Relaxed surfaces of LiAg3 (Pm-3m)

Miller indices refer to the conventional cell with roughly a = 4.0 Å. A slab's termination, or an adsorbate's site, needn't be the most stable one. Unless it was free, the lattice is the bulk crystal's, which may come from another functional.

A (111) slab with CO2H added as an adsorbate (12 Ag, 1 C, 1 H, 4 Li and 2 O atoms), relaxed in r2SCAN with the first 8 atoms held:
20
Lattice="5.7185 0 0 2.8592 4.9523 0 0 0 21.4037" pbc="T T F"
Li 0 0 5.797
Ag 4.305 2.486 6.014
Ag 7.132 2.486 6.014
Ag 5.718 4.933 6.014
Ag 1.426 0.823 8.301
Ag 4.293 0.823 8.301
Ag 2.859 3.306 8.301
Li 5.718 3.302 8.295
Ag 7.144 4.116 10.547
Ag 5.7 1.638 10.644
Li 2.905 1.668 10.573
Ag 4.277 4.12 10.635
Ag 3.017 0.122 12.805
Ag 1.61 2.524 12.803
Ag 4.443 2.555 13.004
Li 0.606 0.513 14.873
C 4.684 3.001 15.116
O 4.26 3.948 15.778
O 5.387 2.036 15.854
H 5.405 2.321 16.787

A (111) slab with CO2H added as an adsorbate (12 Ag, 1 C, 1 H, 4 Li and 2 O atoms), relaxed in r2SCAN with the first 8 atoms held:
20
Lattice="5.7185 0 0 2.8592 4.9523 0 0 0 21.4037" pbc="T T F"
Li 0 0 5.797
Ag 4.305 2.486 6.014
Ag 7.132 2.486 6.014
Ag 5.718 4.933 6.014
Ag 1.426 0.823 8.301
Ag 4.293 0.823 8.301
Ag 2.859 3.306 8.301
Li 5.718 3.302 8.295
Li 2.913 1.651 10.567
Ag 4.299 4.116 10.618
Ag 7.169 4.103 10.551
Ag 5.703 1.623 10.677
Ag 3.056 0.107 12.793
Ag 1.624 2.504 12.803
Ag 4.473 2.558 13.029
Li 0.155 0.097 13.381
C 4.093 3.46 14.992
O 3.44 4.504 15.099
H 4.98 2.091 15.951
O 4.489 2.901 16.141

A (111) slab with CO2H added as an adsorbate (12 Ag, 1 C, 1 H, 4 Li and 2 O atoms), relaxed in r2SCAN with the first 8 atoms held:
20
Lattice="5.7185 0 0 2.8592 4.9523 0 0 0 21.4037" pbc="T T F"
Li 0 0 5.797
Ag 4.305 2.486 6.014
Ag 7.132 2.486 6.014
Ag 5.718 4.933 6.014
Ag 1.426 0.823 8.301
Ag 4.293 0.823 8.301
Ag 2.859 3.306 8.301
Li 5.718 3.302 8.295
Ag 5.729 1.642 10.618
Li 2.832 1.667 10.579
Ag 4.295 4.124 10.566
Ag 7.161 4.123 10.618
Ag 2.792 0.07 12.814
Ag 4.194 2.5 12.814
Ag 7.102 2.503 12.92
Li 5.332 0.223 14.771
O 6.205 1.736 15.334
O 7.318 3.663 15.334
C 6.698 2.736 15.904
H 6.573 2.808 17

A (111) slab with CO2H added as an adsorbate (12 Ag, 1 C, 1 H, 4 Li and 2 O atoms), relaxed in r2SCAN with the first 8 atoms held:
20
Lattice="5.7185 0 0 2.8592 4.9523 0 0 0 21.4037" pbc="T T F"
Li 0 0 5.797
Ag 4.305 2.486 6.014
Ag 7.132 2.486 6.014
Ag 5.718 4.933 6.014
Ag 1.426 0.823 8.301
Ag 4.293 0.823 8.301
Ag 2.859 3.306 8.301
Li 5.718 3.302 8.295
Li 2.859 1.639 10.6
Ag 5.718 1.669 10.562
Ag 4.282 4.156 10.62
Ag 7.154 4.156 10.62
Ag 1.486 2.419 12.8
Ag 4.232 2.419 12.8
Ag 5.718 4.895 12.92
Li 5.718 0.146 14.102
O 5.718 1.762 14.919
O 5.718 3.988 15.227
C 5.718 2.812 15.631
H 5.718 2.647 16.724

A (111) slab (12 Ag and 4 Li atoms), relaxed in r2SCAN with the first 8 atoms held:
16
Lattice="5.7185 0 0 2.8592 4.9523 0 0 0 21.4037" pbc="T T F"
Li 0 0 5.797
Ag 4.305 2.486 6.014
Ag 7.132 2.486 6.014
Ag 5.718 4.933 6.014
Ag 1.426 0.823 8.301
Ag 4.293 0.823 8.301
Ag 2.859 3.306 8.301
Li 5.718 3.302 8.295
Li 2.852 1.655 10.599
Ag 5.71 1.654 10.597
Ag 4.283 4.13 10.596
Ag 7.141 4.132 10.597
Ag 2.846 0.027 12.894
Ag 1.43 2.476 12.895
Ag 4.259 2.474 12.894
Li 5.706 0.007 13.102

A (111) slab (12 Ag and 4 Li atoms), relaxed in HSE06+D4 with the first 8 atoms held:
16
Lattice="5.7185 0 0 2.8592 4.9523 0 0 0 21.4037" pbc="T T F"
Li 0 0 5.797
Ag 4.305 2.486 6.014
Ag 7.132 2.486 6.014
Ag 5.718 4.933 6.014
Ag 1.426 0.823 8.301
Ag 4.293 0.823 8.301
Ag 2.859 3.306 8.301
Li 5.718 3.302 8.295
Li 2.859 1.651 10.596
Ag 5.718 1.655 10.568
Ag 4.293 4.125 10.568
Ag 7.144 4.125 10.568
Ag 2.859 0.018 12.9
Ag 1.446 2.467 12.9
Ag 4.273 2.467 12.9
Li 0 0 13.036

A (111) slab with CO2H added as an adsorbate (12 Ag, 1 C, 1 H, 4 Li and 2 O atoms), relaxed in HSE06+D4 with the first 8 atoms held:
20
Lattice="5.7185 0 0 2.8592 4.9523 0 0 0 21.4037" pbc="T T F"
Li 0 0 5.797
Ag 4.305 2.486 6.014
Ag 7.132 2.486 6.014
Ag 5.718 4.933 6.014
Ag 1.426 0.823 8.301
Ag 4.293 0.823 8.301
Ag 2.859 3.306 8.301
Li 5.718 3.302 8.295
Li 2.91 1.669 10.55
Ag 7.131 4.108 10.51
Ag 5.698 1.64 10.609
Ag 4.279 4.121 10.602
Ag 3.042 0.131 12.783
Ag 1.629 2.528 12.777
Ag 4.455 2.566 12.976
Li 0.62 0.511 14.885
C 4.717 3.01 15.089
O 5.403 2.049 15.821
O 4.288 3.949 15.752
H 5.41 2.327 16.753
